Relaxed structures: P63/mmc Nd(0001) on Fm-3m LaSe(100)

11 cells of Nd(0001) on 7 of LaSe(100), with [14-50] along [01-3]; the film is strained by +4.9% and −4.8% in the plane and −0.3% along its normal. The learned potential PET-MAD placed the film on the substrate, for up to three pairs of terminations. DFT then relaxed up to 6 Å on each side of the interface, with the rest of the substrate held and the rest of the film rigid, and the same atoms of each slab alone.

The interface (La28Nd44Se28), relaxed in r2SCAN+rVV10:
100
Lattice="4.3016 8.6033 0 -12.9049 4.3016 0 0 0 34.56" pbc="T T F"
Se -0.001 0.008 6.706
Se -8.604 4.31 6.706
Se -4.303 4.31 6.706
Se -0.001 4.31 6.706
Se -8.604 8.611 6.706
Se -4.303 8.611 6.706
Se -0.001 8.611 6.706
La -6.455 2.159 7
La -2.153 2.159 7
La -10.756 6.461 7
La -6.455 6.461 7
La -2.153 6.461 7
La 2.149 6.461 7
La -6.455 10.762 7
La -0.001 0.003 9.856
Se -6.453 2.154 9.901
Se -2.152 2.154 9.901
La -8.604 4.304 9.856
La -4.302 4.304 9.856
La -0.001 4.304 9.856
Se -10.755 6.455 9.901
Se -6.454 6.455 9.901
Se -2.152 6.455 9.901
Se 2.15 6.455 9.901
La -8.604 8.606 9.856
La -4.303 8.606 9.856
La -0.001 8.606 9.856
Se -6.453 10.757 9.901
La -2.152 2.149 12.91
La -6.46 2.162 12.914
Se -4.301 4.302 12.918
Se -0.003 4.297 12.949
La -6.456 6.447 12.908
La 2.156 6.44 12.902
La -10.755 6.452 12.906
La -2.153 6.452 12.9
Se -4.305 8.603 12.895
Se -0.001 8.603 12.909
Se -8.601 12.902 12.912
Se -8.61 4.303 13.031
Se -8.6 8.6 13.018
La -6.454 10.753 12.984
Se -2.153 2.099 15.918
Se -6.408 2.24 15.9
Se -10.827 6.44 15.897
Se 2.081 6.381 15.876
Se -6.386 6.452 15.901
Se -2.123 6.489 15.903
La 4.235 8.537 15.932
La -4.229 8.648 15.898
La -0.017 8.612 15.931
La -4.221 4.301 15.963
La -0.073 4.285 16.028
Se -6.445 10.748 16.133
La -8.613 4.342 16.218
La -8.614 8.565 16.183
Nd -2.261 1.236 18.811
Nd 1.719 6.177 18.838
Nd -5.706 6.285 18.84
Nd -11.44 6.61 18.848
Nd -2.162 7.377 18.797
Nd -5.906 2.423 18.878
Nd -5.047 9.777 19.012
Nd -7.797 11.602 18.961
Nd -2.411 4.332 19.492
Nd -8.545 8.302 19.737
Nd -8.754 4.558 19.796
Nd 0.135 7.89 21.683
Nd -0.427 0.82 21.851
Nd 0.009 4.33 21.888
Nd -3.296 6.254 22.087
Nd -6.333 8.116 22.135
Nd -2.897 9.752 22.067
Nd -3.602 2.587 22.167
Nd -6.569 4.594 22.174
Nd -9.93 6.603 22.242
Nd -9.626 10.339 22.214
Nd -6.125 11.551 22.185
Nd 0.99 2.314 25.055
Nd -5.658 2.705 25.055
Nd -2.138 4.269 25.055
Nd -8.786 4.66 25.055
Nd 1.381 5.833 25.055
Nd -5.267 6.225 25.055
Nd -1.747 7.789 25.055
Nd -8.395 8.18 25.055
Nd 1.772 9.353 25.055
Nd -4.876 9.744 25.055
Nd -8.004 11.699 25.055
Nd -1.31 2.438 27.809
Nd -7.958 2.829 27.809
Nd -4.439 4.393 27.809
Nd -11.087 4.784 27.809
Nd -0.919 5.957 27.809
Nd -7.567 6.349 27.809
Nd 2.6 7.522 27.809
Nd -4.048 7.913 27.809
Nd -10.696 8.304 27.809
Nd -0.528 9.477 27.809
Nd -7.176 9.868 27.809

The strained slab of P63/mmc Nd(0001) alone (Nd44), relaxed in r2SCAN+rVV10:
44
Lattice="4.3016 8.6033 0 -12.9049 4.3016 0 0 0 22.4" pbc="T T F"
Nd -5.542 2.384 7.205
Nd 1.499 5.512 7.247
Nd -5.151 5.892 7.231
Nd -11.803 6.277 7.172
Nd -1.638 7.444 7.232
Nd -8.298 7.845 7.186
Nd 1.877 9.026 7.202
Nd -4.762 9.433 7.157
Nd -2.032 3.942 7.26
Nd -8.68 4.328 7.295
Nd -7.889 11.366 7.271
Nd -0.348 0.324 10.034
Nd -3.484 2.264 10.048
Nd 0.043 3.832 10.034
Nd -6.596 4.229 10.042
Nd -9.752 6.193 10.047
Nd 0.431 7.361 10.039
Nd -6.218 7.759 10.013
Nd -2.707 9.32 10.013
Nd -9.349 9.697 10.048
Nd -3.097 5.795 10.063
Nd -5.831 11.25 10.062
Nd -5.506 2.231 13.07
Nd -1.987 3.795 13.07
Nd -8.635 4.186 13.07
Nd 1.533 5.359 13.07
Nd -5.115 5.75 13.07
Nd -11.763 6.141 13.07
Nd -1.596 7.315 13.07
Nd -8.244 7.706 13.07
Nd 1.924 8.879 13.07
Nd -4.724 9.27 13.07
Nd -7.853 11.225 13.07
Nd -1.159 1.964 15.825
Nd -4.287 3.919 15.825
Nd -10.935 4.31 15.825
Nd -0.768 5.483 15.825
Nd -7.416 5.875 15.825
Nd 2.751 7.048 15.825
Nd -3.896 7.439 15.825
Nd -10.544 7.83 15.825
Nd -0.377 9.003 15.825
Nd -7.025 9.394 15.825
Nd -3.505 10.958 15.825
